Relaxed structures from a DFT study of N on Se's site beside N on Se's site across the layer in free-standing monolayer 2H-WSe2

They can include metastable forms and reference structures, such as a clean host or a free molecule. Learned potentials proposed many of the starting structures, and made any amorphous part.

A slab (N2Se70W36, charge +2), relaxed in r2SCAN+rVV10:
108
Lattice="19.7951 0 0 -9.8975 17.143 0 0 0 19" pbc="T T F"
Se 3.262 1.911 7.811
Se 6.581 1.906 7.83
Se 9.899 1.909 7.832
Se 13.214 1.904 7.833
Se 16.532 1.911 7.812
Se -1.631 4.707 7.81
Se 1.631 4.711 7.809
Se 4.945 4.761 7.839
Se 8.251 4.757 7.833
Se 11.545 4.759 7.834
Se 14.852 4.76 7.841
Se -3.298 7.597 7.835
Se 0.001 7.594 7.841
Se 3.299 7.597 7.832
Se 6.592 7.619 7.832
Se 9.9 7.625 7.831
Se 13.204 7.617 7.833
Se -4.947 10.48 7.832
Se -1.646 10.464 7.834
Se 1.646 10.466 7.835
Se 4.95 10.48 7.833
Se 8.25 10.476 7.833
Se 11.545 10.478 7.833
Se -6.609 13.343 7.835
Se -3.31 13.334 7.835
Se 0.002 13.336 7.833
Se 3.309 13.333 7.835
Se 6.608 13.344 7.835
Se 9.899 13.344 7.841
Se -8.286 16.226 7.811
Se -4.971 16.207 7.839
Se -1.652 16.19 7.835
Se 1.652 16.191 7.835
Se 4.973 16.206 7.84
Se 8.283 16.222 7.812
N 0.003 1.918 8.726
W -0.002 0.01 9.501
W 3.253 0.019 9.5
W 6.593 0.005 9.5
W 9.897 0.009 9.5
W 13.202 0.002 9.5
W 16.543 0.02 9.501
W 8.237 2.849 9.5
W 18.137 2.847 9.5
W 1.66 2.851 9.499
W 4.926 2.854 9.499
W 11.559 2.851 9.5
W 14.869 2.855 9.5
W -3.263 5.685 9.5
W -0.001 5.667 9.5
W 3.268 5.686 9.499
W 6.604 5.712 9.499
W 9.897 5.724 9.5
W 13.192 5.71 9.5
W -4.944 8.575 9.5
W -1.656 8.552 9.5
W 1.659 8.553 9.5
W 4.942 8.573 9.5
W 8.245 8.567 9.5
W 11.553 8.569 9.5
W -3.295 11.423 9.5
W -0.001 11.431 9.5
W 3.297 11.422 9.5
W 6.604 11.432 9.5
W 9.897 11.432 9.5
W 13.194 11.43 9.5
W -8.251 14.319 9.5
W -4.962 14.297 9.5
W -1.656 14.281 9.5
W 1.658 14.283 9.5
W 4.96 14.296 9.501
W 8.252 14.314 9.5
N 0.003 1.918 10.274
Se 3.262 1.911 11.188
Se 6.581 1.906 11.168
Se 9.898 1.909 11.167
Se 13.214 1.904 11.168
Se 16.532 1.911 11.189
Se -1.63 4.707 11.191
Se 1.632 4.71 11.189
Se 4.945 4.761 11.159
Se 8.251 4.757 11.166
Se 11.544 4.759 11.167
Se 14.852 4.761 11.16
Se -3.298 7.597 11.166
Se 0.002 7.594 11.159
Se 3.299 7.596 11.167
Se 6.592 7.618 11.167
Se 9.899 7.625 11.169
Se 13.204 7.617 11.167
Se -4.947 10.48 11.168
Se -1.646 10.464 11.165
Se 1.646 10.466 11.165
Se 4.95 10.479 11.167
Se 8.25 10.475 11.168
Se 11.545 10.478 11.167
Se -6.609 13.343 11.166
Se -3.31 13.335 11.165
Se 0.001 13.336 11.167
Se 3.309 13.332 11.166
Se 6.608 13.343 11.166
Se 9.899 13.344 11.16
Se -8.286 16.226 11.189
Se -4.971 16.207 11.16
Se -1.652 16.19 11.164
Se 1.651 16.191 11.166
Se 4.973 16.206 11.161
Se 8.284 16.222 11.189

A slab (N2Se70W36, charge +2, net moment 2 μB), relaxed in r2SCAN+rVV10:
108
Lattice="19.7951 0 0 -9.8975 17.143 0 0 0 19" pbc="T T F"
Se 3.253 1.915 7.811
Se 6.582 1.909 7.834
Se 9.898 1.904 7.832
Se 13.214 1.909 7.833
Se 16.543 1.915 7.81
Se -1.635 4.716 7.811
Se 1.636 4.716 7.811
Se 4.943 4.758 7.841
Se 8.247 4.759 7.834
Se 11.548 4.759 7.834
Se 14.853 4.758 7.841
Se -3.295 7.601 7.833
Se 0 7.592 7.841
Se 3.295 7.601 7.834
Se 6.596 7.619 7.834
Se 9.898 7.618 7.83
Se 13.2 7.619 7.834
Se -4.949 10.475 7.832
Se -1.649 10.468 7.836
Se 1.65 10.468 7.836
Se 4.949 10.475 7.832
Se 8.247 10.477 7.834
Se 11.549 10.477 7.834
Se -6.611 13.345 7.833
Se -3.305 13.336 7.836
Se 0 13.333 7.833
Se 3.306 13.336 7.835
Se 6.612 13.345 7.833
Se 9.898 13.339 7.841
Se -8.28 16.225 7.811
Se -4.972 16.203 7.841
Se -1.656 16.193 7.836
Se 1.656 16.193 7.835
Se 4.972 16.203 7.841
Se 8.281 16.224 7.81
N 0 1.904 8.726
W 3.256 0.025 9.5
W 6.588 0.008 9.501
W 9.898 0.003 9.501
W 13.208 0.008 9.5
W 16.54 0.024 9.5
W 4.918 2.846 9.501
W 14.878 2.845 9.5
W -1.65 2.856 9.5
W 1.651 2.856 9.5
W 8.244 2.852 9.501
W 11.552 2.852 9.5
W -3.274 5.692 9.5
W 0 5.663 9.5
W 3.275 5.692 9.501
W 6.599 5.714 9.501
W 9.898 5.717 9.501
W 13.196 5.714 9.5
W -4.943 8.569 9.501
W -1.652 8.557 9.501
W 1.652 8.557 9.501
W 4.943 8.569 9.501
W 8.251 8.569 9.501
W 11.545 8.569 9.501
W -6.597 11.434 9.501
W -3.302 11.426 9.501
W 0 11.427 9.501
W 3.303 11.426 9.501
W 6.598 11.434 9.501
W 9.898 11.427 9.501
W -8.254 14.317 9.5
W -4.962 14.29 9.501
W -1.65 14.286 9.501
W 1.651 14.286 9.501
W 4.962 14.289 9.5
W 8.254 14.317 9.5
W -9.897 17.141 9.5
N 0 1.904 10.274
Se 3.253 1.915 11.19
Se 6.582 1.909 11.168
Se 9.898 1.904 11.169
Se 13.214 1.909 11.167
Se 16.543 1.914 11.19
Se -1.635 4.715 11.19
Se 1.636 4.715 11.19
Se 4.943 4.758 11.16
Se 8.248 4.759 11.167
Se 11.548 4.759 11.167
Se 14.853 4.757 11.159
Se -3.295 7.601 11.168
Se 0 7.591 11.16
Se 3.295 7.601 11.168
Se 6.596 7.619 11.167
Se 9.898 7.618 11.171
Se 13.2 7.619 11.167
Se -4.949 10.475 11.169
Se -1.649 10.468 11.166
Se 1.65 10.468 11.166
Se 4.949 10.475 11.169
Se 8.247 10.477 11.167
Se 11.549 10.477 11.167
Se -6.611 13.345 11.168
Se -3.305 13.336 11.166
Se 0 13.333 11.169
Se 3.306 13.336 11.165
Se 6.612 13.345 11.167
Se 9.898 13.34 11.16
Se -8.28 16.225 11.19
Se -4.972 16.203 11.16
Se -1.655 16.194 11.166
Se 1.656 16.194 11.165
Se 4.973 16.203 11.159
Se 8.28 16.225 11.189

A slab (N2Se70W36, charge +1, net moment 1 μB), relaxed in r2SCAN+rVV10:
108
Lattice="19.7951 0 0 -9.8975 17.143 0 0 0 19" pbc="T T F"
Se 3.258 1.912 7.81
Se 6.583 1.906 7.826
Se 9.901 1.907 7.833
Se 13.214 1.905 7.834
Se 16.536 1.913 7.818
Se -1.636 4.71 7.814
Se 1.634 4.713 7.809
Se 4.944 4.759 7.835
Se 8.25 4.758 7.829
Se 11.548 4.759 7.832
Se 14.853 4.757 7.844
Se -3.297 7.6 7.831
Se 0 7.592 7.839
Se 3.297 7.601 7.827
Se 6.595 7.619 7.828
Se 9.9 7.622 7.831
Se 13.201 7.616 7.832
Se -4.949 10.477 7.833
Se -1.648 10.466 7.832
Se 1.648 10.468 7.832
Se 4.951 10.479 7.833
Se 8.249 10.478 7.832
Se 11.546 10.478 7.832
Se -6.61 13.343 7.832
Se -3.308 13.335 7.831
Se 0.002 13.335 7.832
Se 3.309 13.336 7.835
Se 6.608 13.345 7.835
Se 9.897 13.343 7.843
Se -8.286 16.224 7.814
Se -4.972 16.204 7.838
Se -1.653 16.191 7.832
Se 1.656 16.193 7.835
Se 4.974 16.205 7.846
Se 8.281 16.222 7.818
N 0.001 1.91 8.727
W -0.001 0.008 9.504
W 3.255 0.021 9.497
W 6.592 0.007 9.495
W 9.897 0.003 9.497
W 13.205 0.005 9.502
W 16.54 0.022 9.505
W 4.927 2.848 9.494
W 14.868 2.848 9.503
W 1.652 2.852 9.497
W 8.238 2.852 9.495
W 11.558 2.854 9.499
W 18.145 2.851 9.504
W -3.271 5.694 9.5
W -0.001 5.665 9.498
W 3.274 5.694 9.494
W 6.602 5.713 9.493
W 9.897 5.716 9.496
W 13.195 5.712 9.499
W -4.944 8.568 9.498
W -1.655 8.555 9.497
W 1.657 8.556 9.495
W 4.943 8.567 9.495
W 8.246 8.569 9.496
W 11.552 8.571 9.497
W -6.602 11.433 9.498
W -3.296 11.426 9.496
W -0.001 11.426 9.496
W 3.298 11.425 9.497
W 6.604 11.434 9.499
W 9.897 11.429 9.499
W -8.249 14.315 9.5
W -4.961 14.292 9.497
W -1.655 14.284 9.496
W 1.656 14.285 9.499
W 4.96 14.291 9.502
W 8.25 14.311 9.503
N 0.003 1.911 10.276
Se 3.261 1.914 11.182
Se 6.583 1.907 11.162
Se 9.897 1.907 11.161
Se 13.211 1.906 11.17
Se 16.535 1.915 11.191
Se -1.634 4.715 11.188
Se 1.637 4.715 11.183
Se 4.944 4.759 11.151
Se 8.247 4.758 11.16
Se 11.546 4.76 11.164
Se 14.853 4.76 11.159
Se -3.296 7.603 11.165
Se 0.002 7.594 11.153
Se 3.297 7.6 11.162
Se 6.594 7.617 11.161
Se 9.898 7.621 11.162
Se 13.201 7.618 11.164
Se -4.947 10.478 11.161
Se -1.648 10.466 11.16
Se 1.647 10.466 11.16
Se 4.95 10.475 11.161
Se 8.249 10.475 11.164
Se 11.547 10.477 11.164
Se -6.607 13.342 11.164
Se -3.307 13.335 11.16
Se 0 13.334 11.161
Se 3.306 13.333 11.164
Se 6.607 13.342 11.168
Se 9.899 13.341 11.159
Se -8.281 16.224 11.187
Se -4.97 16.205 11.154
Se -1.655 16.191 11.16
Se 1.652 16.192 11.164
Se 4.971 16.204 11.162
Se 8.282 16.221 11.19

A slab (N2Se70W36), relaxed in r2SCAN+rVV10:
108
Lattice="19.7951 0 0 -9.8975 17.143 0 0 0 19" pbc="T T F"
Se 3.257 1.916 7.816
Se 6.585 1.907 7.833
Se 9.898 1.905 7.84
Se 13.211 1.907 7.832
Se 16.54 1.916 7.816
Se -1.638 4.718 7.816
Se 1.639 4.718 7.816
Se 4.943 4.758 7.845
Se 8.247 4.76 7.835
Se 11.549 4.76 7.835
Se 14.853 4.758 7.844
Se -3.294 7.605 7.833
Se 0.001 7.592 7.845
Se 3.295 7.605 7.833
Se 6.597 7.618 7.835
Se 9.898 7.618 7.839
Se 13.2 7.618 7.835
Se -4.949 10.475 7.84
Se -1.649 10.468 7.837
Se 1.65 10.468 7.837
Se 4.95 10.475 7.84
Se 8.248 10.478 7.835
Se 11.548 10.478 7.835
Se -6.607 13.343 7.833
Se -3.305 13.336 7.837
Se 0 13.333 7.839
Se 3.306 13.336 7.837
Se 6.609 13.343 7.833
Se 9.898 13.34 7.845
Se -8.279 16.221 7.816
Se -4.971 16.203 7.845
Se -1.656 16.193 7.837
Se 1.656 16.193 7.836
Se 4.972 16.203 7.844
Se 8.281 16.221 7.816
N 0.001 1.904 8.724
W 0.001 0.006 9.5
W 3.258 0.024 9.5
W 6.59 0.009 9.501
W 13.206 0.009 9.5
W 16.539 0.024 9.499
W 4.928 2.844 9.501
W 14.868 2.844 9.5
W -1.643 2.853 9.5
W 1.644 2.853 9.5
W 8.239 2.856 9.501
W 11.558 2.856 9.5
W -3.277 5.701 9.5
W 0 5.665 9.5
W 3.278 5.701 9.501
W 6.6 5.714 9.501
W 9.898 5.71 9.501
W 13.196 5.714 9.5
W -4.943 8.562 9.5
W -1.653 8.559 9.501
W 1.654 8.558 9.501
W 4.944 8.562 9.501
W 8.245 8.573 9.501
W 11.551 8.573 9.501
W -6.603 11.437 9.501
W -3.298 11.429 9.501
W 0.001 11.422 9.501
W 3.299 11.429 9.501
W 6.604 11.437 9.5
W 9.898 11.427 9.5
W -8.247 14.31 9.5
W -4.961 14.288 9.501
W -1.654 14.288 9.501
W 1.655 14.288 9.5
W 4.962 14.288 9.5
W 8.248 14.31 9.5
W 0.001 17.141 9.5
N 0.001 1.904 10.275
Se 3.256 1.916 11.184
Se 6.585 1.907 11.168
Se 9.898 1.905 11.161
Se 13.211 1.907 11.167
Se 16.54 1.916 11.184
Se -1.638 4.717 11.184
Se 1.639 4.717 11.184
Se 4.943 4.758 11.156
Se 8.247 4.76 11.166
Se 11.55 4.759 11.166
Se 14.853 4.758 11.156
Se -3.294 7.605 11.168
Se 0.001 7.592 11.156
Se 3.295 7.605 11.168
Se 6.597 7.618 11.166
Se 9.898 7.618 11.162
Se 13.2 7.618 11.166
Se -4.949 10.475 11.161
Se -1.649 10.468 11.164
Se 1.65 10.468 11.164
Se 4.95 10.475 11.161
Se 8.248 10.478 11.166
Se 11.548 10.478 11.166
Se -6.607 13.343 11.168
Se -3.305 13.337 11.164
Se 0.001 13.333 11.162
Se 3.306 13.337 11.164
Se 6.608 13.343 11.168
Se 9.898 13.34 11.156
Se -8.28 16.221 11.184
Se -4.971 16.203 11.156
Se -1.655 16.194 11.164
Se 1.657 16.194 11.164
Se 4.972 16.203 11.155
Se 8.28 16.221 11.184

A slab (N2Se70W36, net moment 2 μB), relaxed in r2SCAN+rVV10:
108
Lattice="19.7951 0 0 -9.8975 17.143 0 0 0 19" pbc="T T F"
Se 3.225 1.912 7.847
Se 6.584 1.898 7.831
Se 9.898 1.905 7.839
Se 13.224 1.904 7.84
Se 16.575 1.907 7.843
Se -1.613 4.69 7.843
Se 4.924 4.748 7.844
Se 8.244 4.758 7.836
Se 11.556 4.756 7.836
Se 14.865 4.75 7.834
Se -3.285 7.595 7.84
Se -0.002 7.603 7.831
Se 3.288 7.606 7.83
Se 6.594 7.612 7.836
Se 9.898 7.618 7.838
Se 13.206 7.614 7.836
Se -4.949 10.474 7.839
Se -1.648 10.472 7.834
Se 1.649 10.468 7.838
Se 4.95 10.474 7.84
Se 8.251 10.483 7.836
Se 11.548 10.48 7.836
Se -6.6 13.348 7.831
Se -3.302 13.334 7.836
Se 0 13.333 7.836
Se 3.305 13.337 7.838
Se 6.603 13.348 7.83
Se 9.897 13.36 7.843
Se -8.292 16.249 7.847
Se -4.966 16.2 7.836
Se -1.652 16.192 7.836
Se 1.654 16.191 7.834
Se 4.96 16.199 7.83
Se 1.611 4.688 7.854
Se 8.29 16.258 7.853
N -0.007 1.906 8.291
W 3.276 0.012 9.5
W 6.589 -0.001 9.5
W 16.504 0.01 9.5
W 0.007 0.284 9.499
W -1.434 2.732 9.5
W 1.406 2.707 9.501
W 4.933 2.837 9.5
W 8.235 2.855 9.5
W 11.559 2.852 9.5
W 14.886 2.858 9.5
W -3.28 5.678 9.5
W -0.006 5.7 9.5
W 3.274 5.71 9.5
W 6.589 5.704 9.5
W 9.9 5.709 9.5
W 13.21 5.707 9.5
W -4.939 8.563 9.5
W -1.641 8.565 9.5
W 1.644 8.554 9.5
W 4.941 8.559 9.5
W 8.243 8.573 9.5
W 11.553 8.571 9.5
W -6.603 11.44 9.5
W -3.297 11.426 9.5
W -0.001 11.426 9.5
W 3.298 11.429 9.5
W 6.604 11.44 9.5
W 9.901 11.441 9.5
W -8.24 14.308 9.5
W -4.952 14.293 9.5
W -1.653 14.287 9.5
W 1.651 14.287 9.5
W 4.96 14.298 9.5
W 8.24 14.308 9.5
W 0.003 17.141 9.5
W 3.309 17.138 9.5
N -0.006 1.907 10.711
Se 1.612 4.689 11.147
Se 8.291 16.258 11.146
Se 3.225 1.912 11.153
Se 6.584 1.898 11.169
Se 9.898 1.905 11.161
Se 13.224 1.904 11.159
Se 16.575 1.907 11.157
Se -1.614 4.691 11.157
Se 4.924 4.748 11.156
Se 8.244 4.758 11.164
Se 11.556 4.756 11.163
Se 14.865 4.75 11.166
Se -3.285 7.595 11.159
Se -0.002 7.603 11.169
Se 3.288 7.606 11.17
Se 6.594 7.612 11.163
Se 9.898 7.618 11.161
Se 13.205 7.614 11.163
Se -4.949 10.474 11.161
Se -1.648 10.472 11.166
Se 1.649 10.468 11.162
Se 4.95 10.475 11.159
Se 8.251 10.483 11.163
Se 11.548 10.48 11.164
Se -6.6 13.348 11.168
Se -3.302 13.334 11.164
Se 0 13.333 11.164
Se 3.305 13.337 11.162
Se 6.603 13.349 11.169
Se 9.896 13.36 11.157
Se -8.292 16.249 11.153
Se -4.966 16.199 11.164
Se -1.652 16.192 11.164
Se 1.654 16.191 11.165
Se 4.96 16.199 11.169

A slab (N2Se70W36, net moment 2 μB), relaxed in r2SCAN+rVV10:
108
Lattice="19.7951 0 0 -9.8975 17.143 0 0 0 19" pbc="T T F"
Se 3.234 1.908 7.841
Se 6.58 1.903 7.837
Se 9.898 1.906 7.838
Se 13.217 1.903 7.837
Se 16.563 1.908 7.841
Se -1.619 4.702 7.841
Se 1.62 4.703 7.842
Se 4.931 4.751 7.84
Se 8.243 4.759 7.837
Se 11.553 4.759 7.837
Se 14.864 4.751 7.839
Se -3.288 7.602 7.838
Se 0 7.604 7.832
Se 3.289 7.603 7.837
Se 6.594 7.615 7.837
Se 9.898 7.618 7.838
Se 13.202 7.615 7.837
Se -4.95 10.475 7.838
Se -1.649 10.471 7.837
Se 1.65 10.471 7.837
Se 4.95 10.475 7.838
Se 8.249 10.482 7.837
Se 11.547 10.482 7.837
Se -6.606 13.35 7.837
Se -3.303 13.335 7.837
Se 0 13.333 7.836
Se 3.304 13.335 7.837
Se 6.607 13.349 7.837
Se 9.898 13.353 7.84
Se -8.284 16.245 7.841
Se -4.961 16.197 7.832
Se -1.653 16.192 7.837
Se 1.654 16.192 7.837
Se 4.962 16.197 7.832
Se 8.284 16.245 7.841
N 0 1.904 8.405
W 3.285 0.008 9.5
W 6.586 0 9.5
W 9.898 0.001 9.5
W 13.209 0 9.5
W 16.511 0.008 9.499
W 0 0.179 9.499
W -1.495 2.767 9.499
W 1.495 2.767 9.499
W 4.92 2.847 9.5
W 14.877 2.848 9.5
W 8.239 2.854 9.5
W 11.557 2.854 9.5
W -3.276 5.692 9.5
W 0 5.697 9.5
W 3.277 5.693 9.5
W 6.589 5.708 9.5
W 9.898 5.711 9.5
W 13.207 5.708 9.5
W -4.941 8.564 9.5
W -1.643 8.56 9.5
W 1.644 8.56 9.5
W 4.942 8.564 9.5
W 8.246 8.572 9.501
W 11.55 8.572 9.5
W -6.6 11.438 9.5
W -3.3 11.427 9.5
W 0 11.426 9.5
W 3.301 11.427 9.5
W 6.601 11.438 9.5
W 9.898 11.44 9.5
W -8.254 14.315 9.5
W -4.955 14.296 9.5
W -1.651 14.286 9.5
W 1.652 14.286 9.5
W 4.956 14.295 9.5
W 8.255 14.315 9.5
N 0 1.905 10.593
Se 3.233 1.908 11.158
Se 6.58 1.903 11.163
Se 9.898 1.906 11.162
Se 13.217 1.903 11.162
Se 16.563 1.908 11.158
Se -1.619 4.702 11.158
Se 1.62 4.702 11.158
Se 4.931 4.751 11.16
Se 8.243 4.759 11.164
Se 11.553 4.758 11.164
Se 14.864 4.751 11.161
Se -3.288 7.602 11.163
Se 0 7.604 11.168
Se 3.289 7.603 11.163
Se 6.594 7.615 11.164
Se 9.898 7.618 11.163
Se 13.202 7.615 11.164
Se -4.95 10.475 11.163
Se -1.649 10.471 11.163
Se 1.65 10.471 11.163
Se 4.95 10.475 11.163
Se 8.249 10.482 11.164
Se 11.547 10.482 11.164
Se -6.606 13.35 11.163
Se -3.303 13.335 11.163
Se 0.001 13.333 11.164
Se 3.304 13.335 11.163
Se 6.607 13.35 11.163
Se 9.898 13.353 11.16
Se -8.284 16.246 11.158
Se -4.961 16.198 11.168
Se -1.653 16.193 11.163
Se 1.654 16.193 11.163
Se 4.962 16.197 11.168
Se 8.285 16.246 11.158

A slab (N2Se70W36), relaxed in HSE06:
108
Lattice="19.7233 0 0 -9.8616 17.0809 0 0 0 19" pbc="T T F"
Se 3.248 1.911 7.82
Se 6.562 1.9 7.835
Se 9.862 1.899 7.843
Se 13.162 1.9 7.836
Se 16.475 1.911 7.82
Se -1.636 4.703 7.82
Se 1.636 4.704 7.819
Se 4.926 4.742 7.847
Se 8.217 4.743 7.837
Se 11.507 4.743 7.837
Se 14.797 4.742 7.848
Se -3.283 7.579 7.835
Se 0 7.564 7.848
Se 3.283 7.579 7.835
Se 6.573 7.591 7.837
Se 9.862 7.591 7.841
Se 13.151 7.591 7.837
Se -4.931 10.438 7.842
Se -1.643 10.431 7.839
Se 1.644 10.431 7.839
Se 4.932 10.438 7.843
Se 8.218 10.44 7.838
Se 11.506 10.44 7.837
Se -6.583 13.295 7.835
Se -3.293 13.289 7.839
Se 0 13.285 7.842
Se 3.294 13.289 7.84
Se 6.583 13.295 7.836
Se 9.862 13.291 7.848
Se -4.954 16.145 7.848
Se -1.65 16.135 7.839
Se 1.65 16.135 7.84
Se 4.954 16.145 7.849
Se -8.249 16.159 7.82
Se 8.249 16.159 7.821
N 0 1.897 8.74
W 0 0.005 9.501
W 3.245 0.024 9.5
W 6.566 0.009 9.499
W 9.862 -0.002 9.5
W 13.157 0.009 9.5
W 16.478 0.024 9.501
W -1.639 2.844 9.5
W 1.639 2.844 9.5
W 4.912 2.835 9.499
W 8.209 2.847 9.499
W 11.515 2.847 9.5
W 14.811 2.835 9.5
W 0 5.645 9.5
W -3.268 5.683 9.5
W 3.268 5.683 9.499
W 6.577 5.695 9.499
W 9.862 5.69 9.499
W 13.147 5.695 9.5
W -4.926 8.532 9.5
W -1.647 8.529 9.499
W 1.648 8.529 9.499
W 4.926 8.532 9.499
W 8.215 8.542 9.499
W 11.509 8.542 9.499
W -6.579 11.395 9.499
W -3.286 11.388 9.499
W 0 11.381 9.499
W 3.286 11.388 9.5
W 6.579 11.395 9.5
W 9.862 11.385 9.5
W -4.942 14.236 9.499
W -1.648 14.237 9.499
W 1.649 14.237 9.5
W 4.943 14.236 9.5
W -8.217 14.256 9.5
W 8.217 14.256 9.5
N 0.001 1.898 10.26
Se 3.248 1.911 11.18
Se 6.562 1.9 11.164
Se 9.862 1.899 11.156
Se 13.161 1.9 11.164
Se 16.475 1.911 11.181
Se -1.635 4.704 11.18
Se 1.636 4.704 11.18
Se 4.926 4.742 11.152
Se 8.217 4.743 11.161
Se 11.507 4.743 11.162
Se 14.797 4.742 11.152
Se -3.283 7.579 11.164
Se 0 7.565 11.151
Se 3.283 7.579 11.164
Se 6.573 7.591 11.161
Se 9.862 7.591 11.158
Se 13.151 7.591 11.162
Se -4.931 10.438 11.156
Se -1.643 10.431 11.16
Se 1.643 10.431 11.16
Se 4.932 10.437 11.157
Se 8.218 10.44 11.162
Se 11.506 10.44 11.162
Se -6.582 13.294 11.164
Se -3.293 13.289 11.16
Se 0 13.285 11.157
Se 3.293 13.288 11.16
Se 6.583 13.294 11.164
Se 9.862 13.29 11.152
Se -4.953 16.145 11.151
Se -1.65 16.135 11.16
Se 1.65 16.135 11.16
Se 4.954 16.145 11.152
Se -8.248 16.159 11.18
Se 8.249 16.159 11.181

A slab (N2Se70W36, net moment 2 μB), relaxed in HSE06:
108
Lattice="19.7233 0 0 -9.8616 17.0809 0 0 0 19" pbc="T T F"
Se 3.226 1.9 7.845
Se 6.557 1.897 7.842
Se 9.862 1.899 7.842
Se 13.168 1.898 7.842
Se 16.499 1.901 7.844
Se -1.614 4.689 7.845
Se 1.614 4.69 7.846
Se 4.914 4.734 7.843
Se 8.213 4.742 7.842
Se 11.51 4.742 7.842
Se 14.809 4.736 7.842
Se -3.277 7.575 7.842
Se 0 7.58 7.836
Se 3.278 7.576 7.842
Se 6.57 7.588 7.842
Se 9.862 7.591 7.842
Se 13.154 7.588 7.841
Se -4.932 10.437 7.842
Se -1.644 10.434 7.841
Se 1.644 10.434 7.841
Se 4.932 10.437 7.842
Se 8.219 10.444 7.841
Se 11.505 10.444 7.841
Se -6.582 13.3 7.841
Se -3.291 13.287 7.841
Se 0 13.285 7.841
Se 3.291 13.287 7.841
Se 6.583 13.3 7.84
Se 9.862 13.304 7.841
Se -4.941 16.138 7.836
Se -1.647 16.134 7.842
Se 1.647 16.134 7.841
Se 4.941 16.138 7.834
Se -8.251 16.184 7.845
Se 8.251 16.185 7.844
N -0.001 1.898 8.413
W 3.275 0.007 9.5
W 6.564 0 9.501
W 9.862 0.001 9.501
W 13.16 0 9.5
W 16.447 0.007 9.498
W 0.001 0.176 9.499
W -1.493 2.76 9.5
W 1.492 2.758 9.499
W 4.902 2.838 9.501
W 8.209 2.844 9.501
W 11.515 2.844 9.501
W 14.823 2.84 9.5
W -3.266 5.671 9.501
W -0.001 5.68 9.5
W 3.266 5.673 9.501
W 6.564 5.688 9.501
W 9.862 5.691 9.501
W 13.159 5.688 9.501
W -4.924 8.533 9.501
W -1.638 8.531 9.501
W 1.639 8.53 9.501
W 4.924 8.533 9.501
W 8.216 8.542 9.501
W 11.508 8.542 9.501
W -6.577 11.396 9.501
W -3.288 11.386 9.501
W 0 11.385 9.501
W 3.289 11.386 9.501
W 6.577 11.396 9.5
W 9.862 11.399 9.5
W -4.936 14.243 9.501
W -1.645 14.235 9.501
W 1.646 14.235 9.501
W 4.937 14.243 9.499
W -8.225 14.262 9.499
W 8.225 14.262 9.499
N 0.002 1.898 10.585
Se 3.224 1.9 11.155
Se 6.556 1.896 11.161
Se 9.862 1.899 11.16
Se 13.169 1.897 11.159
Se 16.499 1.9 11.154
Se -1.614 4.688 11.155
Se 1.614 4.689 11.154
Se 4.913 4.734 11.159
Se 8.213 4.742 11.161
Se 11.511 4.742 11.161
Se 14.809 4.735 11.159
Se -3.277 7.575 11.16
Se 0 7.579 11.166
Se 3.278 7.576 11.161
Se 6.57 7.588 11.161
Se 9.862 7.592 11.161
Se 13.154 7.588 11.161
Se -4.932 10.437 11.16
Se -1.644 10.434 11.161
Se 1.644 10.434 11.161
Se 4.933 10.438 11.16
Se 8.219 10.445 11.16
Se 11.505 10.444 11.16
Se -6.583 13.301 11.159
Se -3.291 13.287 11.161
Se 0 13.285 11.161
Se 3.292 13.287 11.16
Se 6.583 13.301 11.159
Se 9.861 13.305 11.157
Se -4.942 16.138 11.165
Se -1.647 16.134 11.161
Se 1.648 16.134 11.16
Se 4.942 16.138 11.164
Se -8.252 16.184 11.154
Se 8.251 16.185 11.153
